Relaxed structures from a DFT study of the fcc Ir(111) / 11 atomic planes of N-terminated rock-salt TiN(111) / fcc Ir(111) junction

They can include metastable forms and reference structures, such as a clean host or a free molecule. Learned potentials proposed many of the starting structures, and made any amorphous part.

The stack (Ir160N78Ti65), relaxed in r2SCAN under constraints:
303
Lattice="10.8468 0 0 -5.4234 9.3936 0 0 0 47" pbc="T T F"
Ir 0 1.566 6.5
Ir 2.712 1.566 6.5
Ir 5.423 1.566 6.5
Ir 8.135 1.566 6.5
Ir -1.356 3.914 6.5
Ir 1.356 3.914 6.5
Ir 4.068 3.914 6.5
Ir 6.779 3.914 6.5
Ir -2.712 6.262 6.5
Ir 0 6.262 6.5
Ir 2.712 6.262 6.5
Ir 5.423 6.262 6.5
Ir -4.068 8.611 6.5
Ir -1.356 8.611 6.5
Ir 1.356 8.611 6.5
Ir 4.068 8.611 6.5
Ir 1.356 0.783 8.723
Ir 4.068 0.783 8.723
Ir 6.779 0.783 8.723
Ir 9.491 0.783 8.723
Ir 0 3.131 8.723
Ir 2.712 3.131 8.723
Ir 5.423 3.131 8.723
Ir 8.135 3.131 8.723
Ir -1.356 5.48 8.723
Ir 1.356 5.48 8.723
Ir 4.068 5.48 8.723
Ir 6.779 5.48 8.723
Ir -2.712 7.828 8.723
Ir 0 7.828 8.723
Ir 2.712 7.828 8.723
Ir 5.423 7.828 8.723
Ir 0.001 0.003 10.928
Ir 2.713 0.005 10.927
Ir 5.424 0 10.928
Ir -1.354 2.344 10.928
Ir 6.782 2.345 10.929
Ir 1.36 2.354 10.93
Ir 4.074 2.351 10.931
Ir -2.709 4.693 10.929
Ir -0.003 4.698 10.928
Ir 2.711 4.697 10.934
Ir 5.423 4.697 10.926
Ir -4.066 7.045 10.926
Ir -1.36 7.048 10.931
Ir 1.353 7.043 10.931
Ir 4.067 7.044 10.924
Ir 2.711 9.386 10.929
Ir -0.007 1.555 13.136
Ir -1.362 3.912 13.132
Ir 1.37 3.918 13.132
Ir -2.718 6.291 13.144
Ir 5.438 6.257 13.131
Ir 4.043 8.578 13.145
Ir 8.144 1.52 13.164
Ir 2.735 1.598 13.164
Ir 5.443 1.562 13.178
Ir 4.102 3.918 13.166
Ir 6.817 3.893 13.154
Ir 2.687 6.23 13.172
Ir -0.041 6.267 13.163
Ir -1.37 8.636 13.172
Ir 1.339 8.586 13.174
Ir -4.078 8.654 13.154
Ir 0.006 3.127 15.222
Ir 4.163 5.499 15.349
Ir 6.793 5.514 15.301
Ir 5.406 7.795 15.277
Ir 9.538 0.646 15.404
Ir 6.813 0.717 15.365
Ir 1.384 0.938 15.366
Ir 4.081 0.852 15.362
Ir 8.25 3 15.361
Ir 5.543 3.143 15.371
Ir 2.793 3.266 15.401
Ir 1.187 5.437 15.366
Ir -1.487 5.483 15.385
Ir 2.644 7.701 15.381
Ir -0.09 7.814 15.363
Ir -2.797 7.937 15.379
N 0.435 4.824 17.243
N -2.589 5.498 17.194
N 5.29 6.223 17.172
N 4.506 9.163 17.248
N 1.151 1.785 17.258
N 9 2.695 17.271
N 6.073 3.374 17.315
N 3.218 4.019 17.277
N 2.487 7.025 17.302
N -0.419 7.687 17.344
N -3.405 8.304 17.295
N 6.974 0.51 17.354
N 4.063 1.099 17.353
Ti 2.385 0.608 18.235
Ti -0.561 1.443 18.194
Ti 7.365 2.209 18.228
Ti 4.453 2.811 18.225
Ti 1.575 3.515 18.195
Ti -1.302 4.35 18.182
Ti 3.678 5.728 18.247
Ti 0.839 6.482 18.234
Ti -2.118 7.181 18.205
Ti 5.726 7.904 18.244
Ti 2.832 8.693 18.229
Ti 6.583 5.051 18.252
Ti -0.076 9.359 18.279
N -0.091 3.101 19.531
N 0.74 0.192 19.564
N 8.673 0.947 19.575
N 5.739 1.662 19.602
N 2.82 2.361 19.576
N 7.828 3.836 19.56
N 4.91 4.55 19.567
N 2.009 5.268 19.568
N -0.916 5.983 19.558
N -3.848 6.702 19.552
N 4.09 7.441 19.565
N 1.179 8.165 19.599
N -1.76 8.859 19.594
Ti 0.334 4.779 20.749
Ti 7.015 0.461 20.787
Ti 4.071 1.17 20.789
Ti 1.158 1.884 20.756
Ti 9.088 2.63 20.753
Ti 6.145 3.35 20.774
Ti 3.242 4.071 20.764
Ti -2.605 5.5 20.755
Ti 5.328 6.231 20.779
Ti 2.434 6.969 20.771
Ti -0.507 7.656 20.778
Ti -3.43 8.361 20.767
Ti 4.515 9.123 20.767
N 2.406 0.682 21.981
N -0.509 1.415 21.975
N 7.423 2.14 21.979
N 4.491 2.854 21.982
N 1.575 3.574 21.972
N -1.336 4.305 21.972
N 6.588 5.029 21.981
N 3.664 5.746 21.984
N 0.749 6.465 21.979
N -2.171 7.189 21.983
N 5.751 7.915 21.987
N 2.836 8.638 21.983
N -0.09 9.355 21.983
Ti 0.749 0.211 23.204
Ti 8.678 0.919 23.198
Ti 5.75 1.652 23.198
Ti 2.825 2.383 23.201
Ti -0.092 3.09 23.198
Ti 7.838 3.81 23.19
Ti 4.921 4.537 23.192
Ti 1.992 5.263 23.197
Ti -0.932 5.982 23.198
Ti -3.837 6.713 23.203
Ti 4.087 7.433 23.204
Ti 1.161 8.158 23.206
Ti -1.76 8.883 23.208
N 7.011 0.447 24.416
N 4.081 1.16 24.419
N 1.166 1.887 24.424
N 9.098 2.621 24.419
N 6.169 3.341 24.415
N 3.243 4.058 24.416
N 0.329 4.782 24.415
N -2.595 5.508 24.417
N 5.328 6.231 24.422
N 2.413 6.95 24.418
N -0.508 7.665 24.419
N -3.431 8.389 24.429
N 4.504 9.122 24.428
Ti 2.413 0.671 25.645
Ti -0.502 1.417 25.642
Ti 7.431 2.132 25.603
Ti 4.488 2.843 25.607
Ti 1.56 3.57 25.636
Ti -1.335 4.338 25.632
Ti 6.589 5.039 25.617
Ti 3.639 5.727 25.628
Ti 0.75 6.464 25.631
Ti 2.84 8.621 25.641
Ti -0.065 9.341 25.623
Ti -2.163 7.199 25.651
Ti 5.747 7.92 25.652
N 8.681 0.938 26.82
N 5.762 1.644 26.793
N 2.83 2.36 26.822
N -0.085 3.111 26.837
N 7.837 3.834 26.803
N 4.903 4.531 26.798
N 1.989 5.258 26.844
N -3.846 6.713 26.842
N 4.065 7.424 26.834
N 1.164 8.144 26.842
N -1.746 8.859 26.841
N 0.747 0.2 26.869
N -0.919 5.99 26.857
Ti 9.121 2.694 28.148
Ti 6.155 3.338 28.124
Ti -0.503 7.639 28.148
Ti 7.04 0.492 28.161
Ti 4.137 1.092 28.155
Ti 1.229 1.857 28.211
Ti 3.25 4.011 28.163
Ti 0.358 4.79 28.158
Ti -2.643 5.505 28.189
Ti 5.237 6.214 28.151
Ti 2.391 6.975 28.164
Ti -3.469 8.331 28.234
Ti 4.498 9.191 28.215
N 7.437 2.2 29.042
N 4.527 2.796 29.043
N 2.51 0.61 29.114
N -0.495 1.519 29.129
N -1.366 4.371 29.117
N 6.501 5.009 29.054
N 3.603 5.681 29.106
N 5.639 7.864 29.135
N 2.85 8.696 29.121
N -0.003 9.337 29.088
N 1.594 3.529 29.152
N -2.181 7.18 29.218
N 0.776 6.464 29.28
Ir 8.713 0.038 31.001
Ir 5.962 0.17 31.027
Ir 3.25 0.314 31.031
Ir -0.751 2.372 31.018
Ir 7.413 2.46 31.033
Ir 4.686 2.588 31.032
Ir 1.938 2.651 31.001
Ir -1.986 4.776 31.019
Ir 6.159 4.884 31.034
Ir 3.423 4.985 31.015
Ir -3.305 7.25 31.028
Ir 4.888 7.251 31.017
Ir 0.643 4.898 31.097
Ir -0.737 7.24 31.058
Ir 1.945 7.187 31.052
Ir 0.636 0.177 31.179
Ir 7.403 0.939 33.226
Ir 4.695 0.993 33.227
Ir 0.617 3.319 33.227
Ir 3.362 3.336 33.228
Ir 6.074 3.306 33.219
Ir 8.766 3.274 33.226
Ir 7.454 5.64 33.238
Ir 4.751 5.656 33.224
Ir -2.044 8.033 33.235
Ir 0.629 8.012 33.237
Ir 3.354 7.967 33.216
Ir 10.096 0.93 33.263
Ir 1.99 1.01 33.263
Ir -0.714 5.649 33.255
Ir 2.017 5.655 33.255
Ir 6.11 7.987 33.258
Ir 0.647 1.744 35.471
Ir 3.355 1.744 35.467
Ir 6.071 1.742 35.467
Ir 8.783 1.736 35.466
Ir -0.709 4.087 35.459
Ir 2.003 4.096 35.457
Ir 4.716 4.091 35.466
Ir 7.425 4.09 35.468
Ir -2.061 6.436 35.463
Ir 0.646 6.44 35.462
Ir 3.361 6.441 35.458
Ir 6.072 6.443 35.465
Ir -3.42 8.786 35.468
Ir -0.712 8.789 35.457
Ir 2.001 8.784 35.457
Ir 4.714 8.788 35.472
Ir 0.648 0.176 37.669
Ir 3.36 0.176 37.669
Ir 6.071 0.176 37.669
Ir 8.783 0.176 37.669
Ir -0.708 2.524 37.669
Ir 2.004 2.524 37.669
Ir 4.716 2.524 37.669
Ir 7.427 2.524 37.669
Ir -2.064 4.873 37.669
Ir 0.648 4.873 37.669
Ir 3.36 4.873 37.669
Ir 6.071 4.873 37.669
Ir -3.42 7.221 37.669
Ir -0.708 7.221 37.669
Ir 2.004 7.221 37.669
Ir 4.716 7.221 37.669
Ir 2.004 0.958 39.892
Ir 4.716 0.958 39.892
Ir 7.427 0.958 39.892
Ir 10.139 0.958 39.892
Ir 0.648 3.307 39.892
Ir 3.36 3.307 39.892
Ir 6.071 3.307 39.892
Ir 8.783 3.307 39.892
Ir -0.708 5.655 39.892
Ir 2.004 5.655 39.892
Ir 4.716 5.655 39.892
Ir 7.427 5.655 39.892
Ir -2.064 8.004 39.892
Ir 0.648 8.004 39.892
Ir 3.36 8.004 39.892
Ir 6.071 8.004 39.892

One of the parted halves (Ir77N78Ti65), relaxed in r2SCAN with the first 32 atoms held:
220
Lattice="10.8468 0 0 -5.4234 9.3936 0 0 0 47" pbc="T T F"
Ir 1.13 2.309 6.5
Ir 3.842 2.309 6.5
Ir 6.554 2.309 6.5
Ir 9.266 2.309 6.5
Ir -0.225 4.657 6.5
Ir 2.486 4.657 6.5
Ir 5.198 4.657 6.5
Ir 7.91 4.657 6.5
Ir -1.581 7.006 6.5
Ir 1.13 7.006 6.5
Ir 3.842 7.006 6.5
Ir 6.554 7.006 6.5
Ir -2.937 9.354 6.5
Ir -0.225 9.354 6.5
Ir 2.486 9.354 6.5
Ir 5.198 9.354 6.5
Ir -0.225 1.526 8.723
Ir 2.486 1.526 8.723
Ir 5.198 1.526 8.723
Ir 7.91 1.526 8.723
Ir -1.581 3.875 8.723
Ir 1.13 3.875 8.723
Ir 3.842 3.875 8.723
Ir 6.554 3.875 8.723
Ir -2.937 6.223 8.723
Ir -0.225 6.223 8.723
Ir 2.486 6.223 8.723
Ir 5.198 6.223 8.723
Ir -4.293 8.571 8.723
Ir -1.581 8.571 8.723
Ir 1.13 8.571 8.723
Ir 3.842 8.571 8.723
Ir 1.127 0.746 10.927
Ir 3.854 0.748 10.921
Ir 6.561 0.741 10.923
Ir 9.265 0.739 10.928
Ir -0.231 3.089 10.927
Ir 2.489 3.089 10.936
Ir 5.206 3.092 10.916
Ir 7.906 3.097 10.932
Ir 1.125 5.432 10.926
Ir 3.845 5.433 10.926
Ir 6.546 5.447 10.92
Ir -1.595 5.451 10.922
Ir -2.937 7.801 10.926
Ir -0.22 7.788 10.912
Ir 2.486 7.775 10.927
Ir 5.194 7.784 10.93
Ir 2.479 0.005 13.148
Ir 5.222 4.677 13.132
Ir -1.597 7.035 13.142
Ir 1.114 2.291 13.155
Ir 3.919 2.331 13.159
Ir 6.605 2.319 13.16
Ir 9.27 2.319 13.155
Ir -0.267 4.635 13.152
Ir 2.494 4.602 13.178
Ir 7.847 4.705 13.154
Ir 1.117 6.957 13.156
Ir 3.836 6.952 13.153
Ir 6.521 7.035 13.162
Ir 2.508 9.321 13.158
Ir -0.193 9.353 13.15
Ir 5.167 9.354 13.158
Ir 8.134 1.404 15.315
Ir 5.367 1.53 15.312
Ir 2.62 1.724 15.33
Ir 0.808 3.671 15.341
Ir -1.882 3.915 15.327
Ir 4.169 3.987 15.311
Ir 2.373 6.001 15.346
Ir -0.355 6.184 15.317
Ir -3.049 6.431 15.311
Ir 3.888 8.329 15.313
Ir 1.179 8.474 15.314
Ir -1.578 8.671 15.315
Ir -4.346 8.876 15.328
N 5.055 4.591 17.046
N 8.053 3.894 17.127
N 4.245 7.578 17.143
N 0.885 0.268 17.162
N 8.849 1.059 17.152
N 5.874 1.73 17.227
N 2.943 2.418 17.195
N 0.118 3.156 17.151
N 2.152 5.409 17.246
N -3.644 6.734 17.18
N -0.711 6.077 17.278
N 1.319 8.285 17.288
N -1.599 8.914 17.292
Ti 6.727 5.031 18.015
Ti 3.86 5.878 18.016
Ti 7.574 2.215 18.11
Ti 4.61 2.946 18.084
Ti -1.154 4.357 18.146
Ti 5.947 7.969 18.094
Ti 5.47 0.064 18.179
Ti 2.551 0.747 18.153
Ti -0.323 1.498 18.173
Ti 1.727 3.692 18.155
Ti 0.932 6.6 18.192
Ti -2.004 7.219 18.187
Ti 3.022 8.776 18.153
N 6.337 3.431 19.444
N 5.488 6.301 19.43
N 7.173 0.547 19.495
N 4.239 1.25 19.498
N 1.328 1.964 19.476
N 9.262 2.705 19.464
N 3.42 4.136 19.455
N 0.504 4.862 19.499
N -2.421 5.574 19.483
N 2.592 7.045 19.492
N -0.34 7.757 19.528
N -3.276 8.465 19.487
N 4.659 9.204 19.467
Ti 5.081 4.628 20.638
Ti 0.893 0.274 20.678
Ti 8.835 1.037 20.685
Ti 5.915 1.75 20.681
Ti 2.987 2.442 20.675
Ti 0.088 3.172 20.689
Ti 8.011 3.909 20.656
Ti 2.187 5.344 20.68
Ti -0.739 6.055 20.702
Ti -3.686 6.774 20.673
Ti 4.248 7.521 20.654
Ti 1.333 8.254 20.707
Ti -1.602 8.949 20.705
N 5.499 0.054 21.888
N 2.576 0.771 21.889
N -0.339 1.492 21.891
N 7.584 2.222 21.882
N 4.665 2.945 21.875
N 1.75 3.663 21.885
N -1.177 4.38 21.888
N 6.747 5.101 21.872
N 3.838 5.829 21.873
N 0.918 6.553 21.889
N -2.013 7.268 21.886
N 5.916 7.99 21.879
N 3.005 8.722 21.884
Ti 7.169 0.532 23.105
Ti 4.26 1.252 23.104
Ti 1.332 1.973 23.104
Ti 9.253 2.704 23.101
Ti 6.341 3.427 23.093
Ti 3.42 4.136 23.095
Ti 0.499 4.865 23.104
Ti -2.432 5.598 23.1
Ti 5.491 6.311 23.089
Ti 2.578 7.026 23.103
Ti -0.343 7.758 23.111
Ti -3.266 8.479 23.103
Ti 4.661 9.197 23.102
N 0.908 0.29 24.331
N 8.839 1.014 24.331
N 5.918 1.74 24.33
N 2.998 2.457 24.329
N 0.077 3.179 24.332
N 8.003 3.905 24.329
N 5.084 4.625 24.325
N 2.166 5.346 24.33
N -0.758 6.069 24.331
N -3.681 6.791 24.329
N 4.249 7.515 24.329
N 1.33 8.238 24.331
N -1.595 8.96 24.332
Ti 5.499 0.05 25.561
Ti 2.582 0.774 25.559
Ti -0.339 1.493 25.564
Ti 7.58 2.213 25.56
Ti 4.663 2.941 25.559
Ti 1.746 3.67 25.562
Ti -1.179 4.383 25.561
Ti 6.751 5.105 25.559
Ti 3.834 5.833 25.556
Ti 0.912 6.556 25.562
Ti -2.007 7.276 25.564
Ti 5.923 7.994 25.558
Ti 2.999 8.718 25.561
N 7.169 0.531 26.678
N 4.25 1.254 26.678
N 1.329 1.976 26.674
N 9.255 2.7 26.674
N 6.335 3.422 26.677
N 3.415 4.144 26.677
N 0.495 4.867 26.676
N -2.427 5.591 26.677
N 5.499 6.312 26.677
N 2.579 7.034 26.678
N -0.341 7.757 26.68
N -3.261 8.479 26.677
N 4.665 9.202 26.675
Ti 0.911 0.291 28.219
Ti 8.836 1.014 28.219
Ti 5.916 1.737 28.219
Ti 2.997 2.46 28.219
Ti 0.076 3.183 28.22
Ti 8.002 3.905 28.219
Ti 5.083 4.628 28.218
Ti 2.163 5.352 28.219
Ti -0.758 6.073 28.221
Ti -3.678 6.795 28.219
Ti 4.248 7.518 28.218
Ti 1.327 8.241 28.221
Ti -1.592 8.963 28.221
N 5.5 0.051 28.966
N 2.579 0.774 28.964
N -0.341 1.496 28.962
N 7.585 2.219 28.964
N 4.665 2.942 28.964
N 1.745 3.664 28.963
N -1.176 4.386 28.964
N 6.751 5.109 28.965
N 3.831 5.832 28.964
N 0.911 6.554 28.966
N -2.01 7.277 28.966
N 5.917 7.999 28.963
N 2.997 8.722 28.964

One of the parted halves (Ir80), relaxed in r2SCAN with the first 32 atoms held:
80
Lattice="10.8468 0 0 -5.4234 9.3936 0 0 0 47" pbc="T T F"
Ir -0.144 1.15 37.499
Ir 2.568 1.15 37.499
Ir 5.279 1.15 37.499
Ir 7.991 1.15 37.499
Ir -1.5 3.499 37.499
Ir 1.212 3.499 37.499
Ir 3.923 3.499 37.499
Ir 6.635 3.499 37.499
Ir -2.856 5.847 37.499
Ir -0.144 5.847 37.499
Ir 2.568 5.847 37.499
Ir 5.279 5.847 37.499
Ir -4.212 8.196 37.499
Ir -1.5 8.196 37.499
Ir 1.212 8.196 37.499
Ir 3.923 8.196 37.499
Ir 1.212 0.367 39.722
Ir 3.923 0.367 39.722
Ir 6.635 0.367 39.722
Ir 9.347 0.367 39.722
Ir -0.144 2.716 39.722
Ir 2.568 2.716 39.722
Ir 5.279 2.716 39.722
Ir 7.991 2.716 39.722
Ir -1.5 5.064 39.722
Ir 1.212 5.064 39.722
Ir 3.923 5.064 39.722
Ir 6.635 5.064 39.722
Ir -2.856 7.413 39.722
Ir -0.144 7.413 39.722
Ir 2.568 7.413 39.722
Ir 5.279 7.413 39.722
Ir -0.142 1.148 30.891
Ir 2.57 1.148 30.891
Ir 5.282 1.148 30.891
Ir 7.994 1.148 30.891
Ir -1.497 3.496 30.891
Ir 1.214 3.496 30.892
Ir 3.926 3.496 30.892
Ir 6.637 3.496 30.891
Ir -2.854 5.845 30.891
Ir -0.141 5.845 30.891
Ir 2.57 5.845 30.893
Ir 5.282 5.845 30.892
Ir -4.209 8.193 30.891
Ir -1.498 8.193 30.892
Ir 1.214 8.193 30.892
Ir 3.926 8.193 30.891
Ir 1.218 0.365 33.067
Ir 3.93 0.365 33.068
Ir 6.642 0.366 33.068
Ir 9.353 0.366 33.068
Ir -0.138 2.714 33.068
Ir 2.574 2.713 33.068
Ir 5.285 2.714 33.068
Ir 7.997 2.714 33.067
Ir -1.494 5.062 33.067
Ir 1.218 5.062 33.068
Ir 3.93 5.062 33.069
Ir 6.641 5.062 33.068
Ir -2.85 7.411 33.068
Ir -0.138 7.41 33.068
Ir 2.574 7.411 33.068
Ir 5.286 7.411 33.067
Ir 1.215 1.932 35.288
Ir 3.926 1.932 35.288
Ir 6.638 1.932 35.288
Ir 9.35 1.932 35.288
Ir -0.141 4.28 35.288
Ir 2.571 4.28 35.288
Ir 5.282 4.28 35.288
Ir 7.994 4.28 35.288
Ir -1.497 6.629 35.288
Ir 1.215 6.629 35.288
Ir 3.927 6.629 35.288
Ir 6.638 6.629 35.288
Ir -2.853 8.977 35.288
Ir -0.141 8.977 35.288
Ir 2.571 8.977 35.288
Ir 5.282 8.977 35.287
